Relaxed crystal structures

Pb3Sb8S15 (C2/c), relaxed in r2SCAN+rVV10:
{"group": "C2/c", "cell": {"a": 13.461, "b": 11.72, "c": 17.163, "beta": 94.89}, "sites": [["Pb", "4e", 0, 0.1272, 0.25], ["Pb", "8f", 0.1911, 0.4271, 0.6675], ["Sb", "8f", 0.0883, 0.4488, 0.4194], ["Sb", "8f", 0.0934, 0.1802, 0.8433], ["Sb", "8f", 0.1297, 0.1345, 0.5057], ["Sb", "8f", 0.1382, 0.2471, 0.0608], ["S", "4e", 0, 0.6835, 0.25], ["S", "8f", 0.028, 0.082, 0.0839], ["S", "8f", 0.0314, 0.3648, 0.538], ["S", "8f", 0.0677, 0.3679, 0.1624], ["S", "8f", 0.1438, 0.048, 0.7455], ["S", "8f", 0.1859, 0.2574, 0.3991], ["S", "8f", 0.2301, 0.3207, 0.8383], ["S", "8f", 0.2351, 0.0264, 0.9654]]}

Ba3PbS4 (Pm-3m), relaxed in r2SCAN+rVV10:
{"group": "Pm-3m", "cell": {"a": 6.286}, "sites": [["Pb", "1a", 0, 0, 0], ["Ba", "3c", 0, 0.5, 0.5], ["S", "3d", 0.5, 0, 0], ["S", "1b", 0.5, 0.5, 0.5]]}

Sr3PbS4 (I4/mmm), relaxed in r2SCAN+rVV10:
{"group": "I4/mmm", "cell": {"a": 5.995, "c": 12.009}, "sites": [["Pb", "2a", 0, 0, 0], ["Sr", "2b", 0, 0, 0.5], ["Sr", "4d", 0, 0.5, 0.25], ["S", "4c", 0, 0.5, 0], ["S", "4e", 0, 0, 0.2511]]}

Ca3PbS4 (I4/mmm), relaxed in r2SCAN+rVV10:
{"group": "I4/mmm", "cell": {"a": 5.753, "c": 11.51}, "sites": [["Pb", "2a", 0, 0, 0], ["Ca", "2b", 0, 0, 0.5], ["Ca", "4d", 0, 0.5, 0.25], ["S", "4c", 0, 0.5, 0], ["S", "4e", 0, 0, 0.2572]]}

CaPbS2 (I41/amd), relaxed in r2SCAN:
{"group": "I4_1/amd", "origin": 1, "cell": {"a": 5.849, "c": 11.698}, "sites": [["Pb", "4a", 0, 0, 0], ["Ca", "4b", 0, 0, 0.5], ["S", "8e", 0, 0, 0.2576]]}

Ca2PbS3 (Cmcm), relaxed in r2SCAN+rVV10:
{"group": "Cmcm", "cell": {"a": 5.784, "b": 17.316, "c": 5.781}, "sites": [["Pb", "4c", 0, 0.0841, 0.25], ["Ca", "4c", 0, 0.4171, 0.25], ["Ca", "4c", 0, 0.7478, 0.25], ["S", "4c", 0, 0.2545, 0.25], ["S", "4c", 0, 0.5819, 0.25], ["S", "4c", 0, 0.9107, 0.25]]}

Ca2PbS3 (P-3m1), relaxed in r2SCAN+rVV10:
{"group": "P-3m1", "cell": {"a": 4.065, "c": 10.085}, "sites": [["Pb", "1a", 0, 0, 0], ["Ca", "2d", "1/3", "2/3", 0.6609], ["S", "2d", "1/3", "2/3", 0.1807], ["S", "1b", 0, 0, 0.5]]}

Ca2PbS3 (P-3m1), relaxed in r2SCAN+rVV10:
{"group": "P-3m1", "cell": {"a": 4.067, "c": 20.124}, "sites": [["Pb", "2d", "1/3", "2/3", 0.0885], ["Ca", "2c", 0, 0, 0.2582], ["Ca", "2d", "1/3", "2/3", 0.5806], ["S", "1a", 0, 0, 0], ["S", "2d", "1/3", "2/3", 0.8212], ["S", "2d", "1/3", "2/3", 0.3388], ["S", "1b", 0, 0, 0.5]]}
